Relaxed structures from a DFT study of F on O's site in amorphous In-Ga-Zn oxide (In:Ga:Zn = 2:2:1)

They can include metastable forms and reference structures, such as a clean host or a free molecule. Learned potentials proposed many of the starting structures, and made any amorphous part.

A periodic cell (Ga28In28O98Zn14), relaxed in r2SCAN:
168
Lattice="12.8972 0 0 0 12.8972 0 0 0 12.8972" pbc="T T T"
Ga 6.431 5.867 0.01
O 9.627 2.344 0.097
O 10.461 5.016 0.096
Zn 5.264 9.175 0.089
O 9.297 7.786 0.307
Zn 1.069 12.518 0.3
Ga 8.211 3.556 0.432
O 7.127 10.123 0.528
Ga 11.422 3.478 0.616
O 1.959 1.217 0.708
In 5.679 1.367 0.847
O 11.681 10.444 0.792
O 5.039 12.232 0.915
O 0.188 4.481 1.023
Ga 10.67 6.665 0.95
Ga 10.043 11.213 1.053
O 12.246 7.52 1.278
Ga 8.143 8.788 1.341
Ga 4.476 4.48 1.414
O 1.869 8.579 1.503
O 7.492 0.608 1.576
In 3.361 11.218 1.715
Zn 6.907 11.698 1.701
O 2.974 5.444 1.83
O 6.077 5.437 1.794
Zn 0.124 9.448 1.756
O 4.406 2.711 1.86
O 1.255 11.267 1.927
O 10.248 12.768 1.996
O 4.508 9.49 2.053
O 9.266 10.001 2.208
In 9.145 1.675 2.319
O 11.088 2.966 2.337
O 8.405 3.643 2.256
Zn 2.692 1.815 2.373
Ga 1.375 4.683 2.356
O 6.945 8.142 2.629
O 10.531 6.262 2.806
In 2.86 7.441 2.848
Ga 12.155 7.135 3.162
O 12.701 0.517 3.341
O 1.525 3.121 3.299
Ga 6.284 6.435 3.32
Zn 9.865 4.529 3.375
O 0.903 6.151 3.417
Ga 5.805 9.537 3.375
O 2.954 12.874 3.353
O 12.195 9.036 3.488
Ga 1.186 12.259 3.487
O 6.661 11.17 3.553
Ga 11.018 12.775 3.657
Zn 10.316 9.678 3.785
In 12.435 2.541 3.931
O 4.538 6.791 3.862
O 10.247 1.441 4.315
O 7.158 1.508 4.302
O 2.416 8.534 4.546
O 5.576 4.362 4.603
O 11.656 4.382 4.744
O 7.416 6.4 4.736
O 10.501 11.41 4.683
Zn 7.197 12.509 4.844
Ga 5.735 2.558 4.892
O 0.912 11.324 4.994
O 9.726 8.427 5.061
O 5.814 8.867 5.098
O 4.171 10.708 5.147
O 4.057 1.881 5.247
O 9.066 4.078 5.221
In 0.547 9.253 5.174
O 12.564 7.282 5.384
In 3.817 12.711 5.399
In 0.52 5.392 5.458
In 4.099 5.723 5.592
In 7.784 8.277 5.557
In 8.765 2.064 5.682
O 0.492 2.203 5.802
Zn 2.361 2.675 5.825
O 2.389 4.665 5.866
Ga 3.497 9.164 5.967
In 7.233 4.858 6.095
Ga 5.86 10.494 6.236
O 5.821 12.406 6.335
Ga 10.728 4.441 6.389
O 7.741 10.264 6.436
O 8.538 0.158 6.51
O 6.6 2.788 6.621
In 10.99 7.864 6.575
O 11.944 9.896 6.719
In 10.307 11.794 6.687
O 1.893 9.701 6.934
O 3.384 7.474 6.993
O 10.118 6.036 7.055
In 0.848 11.666 7.052
O 2.542 12.88 7.055
Zn 12.073 1.882 7.157
O 12.587 4.708 7.243
O 5.391 5.458 7.213
O 10.211 2.822 7.311
O 12.013 12.857 7.426
O 4.933 9.568 7.547
O 7.444 7.656 7.606
Zn 5.387 7.459 7.858
In 7.009 0.246 8.042
O 2.954 2.893 8.019
In 5.082 3.428 8.014
O 8.073 4.769 8.062
Ga 2.023 8.287 8.13
Ga 8.813 6.545 8.334
O 9.964 8.274 8.391
In 8.327 9.761 8.421
In 1.161 3.888 8.475
O 9.971 11.064 8.549
O 0.249 7.936 8.606
Ga 8.95 3.297 8.714
In 3.264 0.748 8.849
O 5.281 1.308 8.761
In 11.668 9.778 8.819
O 12.722 2.314 8.978
O 0.478 11.178 9.136
O 6.947 11.297 9.12
O 7.939 1.873 9.225
Zn 5.086 10.406 9.318
O 2.844 8.915 9.642
In 12.678 0.255 9.849
O 5.527 7.936 9.772
O 3.387 5.965 9.915
O 3.759 11.778 9.862
O 5.418 3.777 10.013
O 9.988 3.969 10.141
O 0.117 4.766 10.066
O 8.357 6.502 10.161
O 1.799 0.772 10.29
O 10.841 1.18 10.338
Ga 11.573 2.974 10.328
In 12.706 6.849 10.292
Ga 3.846 7.607 10.527
O 8.167 9.227 10.559
In 2.038 10.745 10.565
In 6.27 1.96 10.68
Ga 7.081 7.723 10.698
O 11.236 9.53 10.789
Ga 4.056 4.598 10.911
O 10.834 6.77 11.058
Ga 9.557 5.435 11.297
O 7.348 0.259 11.38
O 2.662 3.529 11.429
Zn 9.815 8.409 11.355
O 5.422 10.523 11.421
In 7.487 11.067 11.42
In 9.347 0.747 11.666
O 4.577 1.041 11.749
O 0.912 9.394 11.75
O 12.869 12.087 11.696
O 1.187 6.603 11.832
Ga 4.428 12.071 11.808
Zn 2.612 1.641 11.866
O 12.338 2.94 11.989
In 0.967 4.506 12.016
Ga 12.246 10.392 11.984
O 7.983 5.09 12.339
O 3.68 8.15 12.261
O 9.431 11.62 12.27
O 6.513 7.612 12.447
O 4.806 5.07 12.535
O 2.811 11.424 12.482
O 6.687 2.787 12.623
Ga 1.859 8.079 12.662
